Relaxed structures: Fm-3m LiI(100) on Pnma SrCaGe(001)

7 cells of LiI(100) on 3 of SrCaGe(001), with [01-3] along [1-10]; the film is strained by +0.3% and −4.6% in the plane and +1.7% along its normal. The learned potential PET-MAD placed the film on the substrate, for up to three pairs of terminations. DFT then relaxed up to 6 Å on each side of the interface, with the rest of the substrate held and the rest of the film rigid, and the same atoms of each slab alone.

The interface (30 Ca, 30 Ge, 49 I, 49 Li and 30 Sr atoms), relaxed in r2SCAN+rVV10:
188
Lattice="4.9227 8.089 0 -9.8453 8.089 0 0 0 56" pbc="T T F"
Sr -1.229 3.718 6.561
Sr -6.151 11.807 6.561
Sr -1.229 11.807 6.561
Ca -8.62 7.097 7.377
Ca -3.697 7.097 7.377
Ca 1.225 7.097 7.377
Ge -8.616 10.056 7.395
Ge -3.693 10.056 7.395
Ge 1.229 10.056 7.395
Ca -1.231 1.132 8.861
Ca -6.154 9.221 8.861
Ca -1.231 9.221 8.861
Ge -6.159 6.144 8.997
Ge -1.236 6.144 8.997
Ge 3.687 6.144 8.997
Sr -3.693 3.943 9.794
Sr 1.23 3.943 9.794
Sr -3.693 12.032 9.794
Sr -8.614 7.968 11.065
Sr -3.691 7.968 11.065
Sr 1.231 7.968 11.065
Ge -1.231 2.159 11.751
Ge -6.153 10.248 11.751
Ge -1.231 10.248 11.751
Ca -6.153 5.239 12.042
Ca -1.231 5.239 12.042
Ca -6.153 13.328 12.042
Ca 1.231 2.85 13.395
Ca -3.692 10.939 13.395
Ca 1.231 10.939 13.395
Ge -3.692 5.931 13.685
Ge 1.231 5.93 13.685
Ge -3.692 14.02 13.685
Sr -6.153 8.263 14.35
Sr -1.231 8.263 14.35
Sr 3.692 8.263 14.35
Sr -1.231 4.219 15.644
Sr -6.153 12.308 15.644
Sr -1.231 12.308 15.644
Ge -8.615 9.975 16.309
Ge -3.692 9.975 16.309
Ge 1.231 9.975 16.309
Ca -3.692 6.894 16.599
Ca 1.231 6.894 16.599
Ca -3.692 14.983 16.599
Ca -1.231 1.195 17.953
Ca -6.153 9.284 17.953
Ca -1.231 9.284 17.953
Ge -6.153 6.203 18.243
Ge -1.231 6.203 18.243
Ge 3.692 6.203 18.243
Sr -3.692 3.87 18.908
Sr 1.231 3.87 18.908
Sr -3.692 11.959 18.908
Sr -8.615 7.915 20.202
Sr -3.692 7.915 20.202
Sr 1.231 7.915 20.202
Ge -1.231 2.159 20.867
Ge -6.153 10.248 20.867
Ge -1.231 10.248 20.867
Ca -6.153 5.239 21.157
Ca -1.231 5.239 21.157
Ca -6.153 13.328 21.157
Ca 1.231 2.85 22.51
Ca -3.692 10.939 22.51
Ca 1.231 10.939 22.51
Ge -3.692 5.931 22.801
Ge 1.231 5.93 22.801
Ge -3.692 14.02 22.801
Sr -6.146 8.231 23.487
Sr -1.221 8.228 23.457
Sr 3.685 8.225 23.461
Sr -1.225 12.262 24.701
Sr -1.227 4.161 24.753
Sr -6.138 12.241 24.773
Ge -8.591 10.032 25.549
Ge -3.668 10.031 25.494
Ge 1.261 10.013 25.501
Ca -3.666 6.965 25.699
Ca 1.241 6.952 25.728
Ca -3.688 15.062 25.719
Ca -1.208 1.034 27.139
Ge -6.134 6.122 27.09
Ca -1.204 9.177 27.099
Ge -1.238 6.117 27.175
Ge 3.697 6.089 27.208
Ca -6.069 9.126 27.166
Sr -3.719 4.217 27.964
Sr 1.219 4.224 27.984
Sr -3.601 12.341 27.977
Li -6.142 6.525 29.588
Li -1.559 6.864 29.569
Li 3.59 6.71 29.708
I -1.283 10.702 29.994
I -0.892 1.765 30.331
I -5.185 9.01 30.446
I -3.687 14.174 31.1
I 2.398 3.999 31.235
I -3.104 5.155 31.231
I 0.658 7.421 31.202
Li -7.952 9.251 31.264
Li 1.217 10.229 31.348
Li -0.325 4.813 31.618
Li -4.732 11.554 31.573
Li 0.513 7.455 34.075
I -7.947 9.141 34.12
Li -3.725 14.347 34.102
Li -3.079 5.25 34.185
I -2.314 8.047 34.248
I 1.213 10.328 34.181
I -0.264 4.481 34.344
I -5.876 5.658 34.305
I 3.333 6.851 34.318
I -4.44 11.405 34.264
Li -7.27 12.149 34.281
Li -5.104 8.439 34.431
Li -0.925 1.545 34.492
Li -1.595 10.87 34.487
I -0.922 1.634 37.313
Li -0.218 4.523 37.313
I -3.031 5.101 37.313
Li -5.844 5.678 37.313
Li 3.298 6.834 37.313
I 0.485 7.412 37.313
Li -2.328 7.989 37.313
I -5.141 8.567 37.313
Li -7.954 9.145 37.313
Li 1.188 10.3 37.313
I -1.625 10.878 37.313
Li -4.438 11.456 37.313
I -7.251 12.034 37.313
I -3.735 14.345 37.313
Li -0.922 1.634 40.349
I -0.218 4.523 40.349
Li -3.031 5.101 40.349
I -5.844 5.678 40.349
I 3.298 6.834 40.349
Li 0.485 7.412 40.349
I -2.328 7.989 40.349
Li -5.141 8.567 40.349
I -7.954 9.145 40.349
I 1.188 10.3 40.349
Li -1.625 10.878 40.349
I -4.438 11.456 40.349
Li -7.251 12.034 40.349
Li -3.735 14.345 40.349
I -0.922 1.634 43.386
Li -0.218 4.523 43.386
I -3.031 5.101 43.386
Li -5.844 5.678 43.386
Li 3.298 6.834 43.386
I 0.485 7.412 43.386
Li -2.328 7.989 43.386
I -5.141 8.567 43.386
Li -7.954 9.145 43.386
Li 1.188 10.3 43.386
I -1.625 10.878 43.386
Li -4.438 11.456 43.386
I -7.251 12.034 43.386
I -3.735 14.345 43.386
I -0.227 4.523 46.34
I -5.853 5.678 46.34
I 3.289 6.834 46.34
I -2.336 7.989 46.34
I -7.962 9.145 46.34
I 1.18 10.3 46.34
I -4.446 11.456 46.34
Li -0.926 1.645 46.514
Li -3.036 5.112 46.514
Li 0.481 7.423 46.514
Li -5.145 8.578 46.514
Li -1.629 10.889 46.514
Li -7.255 12.045 46.514
Li -3.739 14.356 46.514
Li -0.21 4.529 49.156
Li -5.835 5.684 49.156
Li 3.307 6.84 49.156
Li -2.319 7.995 49.156
Li -7.945 9.151 49.156
Li 1.197 10.306 49.156
Li -4.429 11.462 49.156
I -0.912 1.633 49.45
I -3.022 5.1 49.45
I 0.494 7.411 49.45
I -5.132 8.566 49.45
I -1.615 10.878 49.45
I -7.241 12.033 49.45
I -3.725 14.344 49.45

The strained slab of Fm-3m LiI(100) alone (49 I and 49 Li atoms), relaxed in r2SCAN+rVV10:
98
Lattice="4.9227 8.089 0 -9.8453 8.089 0 0 0 32" pbc="T T F"
I -0.898 1.643 6.893
I -3.005 5.107 6.89
I 0.51 7.419 6.889
I -5.117 8.572 6.892
I -1.598 10.889 6.895
I -7.224 12.041 6.891
I -3.707 14.352 6.886
Li -0.19 4.541 7.203
Li -5.817 5.694 7.203
Li 3.326 6.861 7.205
Li -2.296 8.015 7.199
Li -7.926 9.173 7.202
Li 1.214 10.325 7.202
Li -4.407 11.482 7.201
Li -0.895 1.651 9.842
Li -3.006 5.117 9.816
Li 0.512 7.429 9.829
Li -5.114 8.584 9.823
Li -1.6 10.894 9.849
Li -7.225 12.049 9.823
Li -3.708 14.361 9.818
I -0.194 4.531 10.01
I -5.82 5.688 10.009
I 3.323 6.841 10.008
I -2.304 7.997 10.01
I -7.928 9.152 10.01
I 1.213 10.309 10.011
I -4.415 11.463 10.01
I -0.9 1.642 12.977
Li -0.196 4.531 12.977
I -3.009 5.109 12.977
Li -5.822 5.686 12.977
Li 3.32 6.842 12.977
I 0.507 7.42 12.977
Li -2.306 7.997 12.977
I -5.119 8.575 12.977
Li -7.932 9.153 12.977
Li 1.21 10.309 12.977
I -1.603 10.886 12.977
Li -4.416 11.464 12.977
I -7.229 12.042 12.977
I -3.712 14.353 12.977
Li -0.9 1.642 16.013
I -0.196 4.531 16.013
Li -3.009 5.109 16.013
I -5.822 5.686 16.013
I 3.32 6.842 16.013
Li 0.507 7.42 16.013
I -2.306 7.997 16.013
Li -5.119 8.575 16.013
I -7.932 9.153 16.013
I 1.21 10.309 16.013
Li -1.603 10.886 16.013
I -4.416 11.464 16.013
Li -7.229 12.042 16.013
Li -3.712 14.353 16.013
I -0.9 1.642 19.05
Li -0.196 4.531 19.05
I -3.009 5.109 19.05
Li -5.822 5.686 19.05
Li 3.32 6.842 19.05
I 0.507 7.42 19.05
Li -2.306 7.997 19.05
I -5.119 8.575 19.05
Li -7.932 9.153 19.05
Li 1.21 10.309 19.05
I -1.603 10.886 19.05
Li -4.416 11.464 19.05
I -7.229 12.042 19.05
I -3.712 14.353 19.05
I -0.205 4.531 22.004
I -5.83 5.686 22.004
I 3.312 6.842 22.004
I -2.314 7.997 22.004
I -7.94 9.153 22.004
I 1.202 10.308 22.004
I -4.424 11.464 22.004
Li -0.904 1.653 22.178
Li -3.013 5.12 22.178
Li 0.503 7.431 22.178
Li -5.123 8.586 22.178
Li -1.607 10.897 22.178
Li -7.233 12.053 22.178
Li -3.717 14.364 22.178
Li -0.188 4.537 24.82
Li -5.813 5.692 24.82
Li 3.329 6.848 24.82
Li -2.297 8.003 24.82
Li -7.923 9.159 24.82
Li 1.219 10.314 24.82
Li -4.407 11.47 24.82
I -0.89 1.641 25.113
I -3 5.108 25.113
I 0.516 7.419 25.113
I -5.109 8.574 25.113
I -1.593 10.886 25.113
I -7.219 12.041 25.113
I -3.703 14.352 25.113
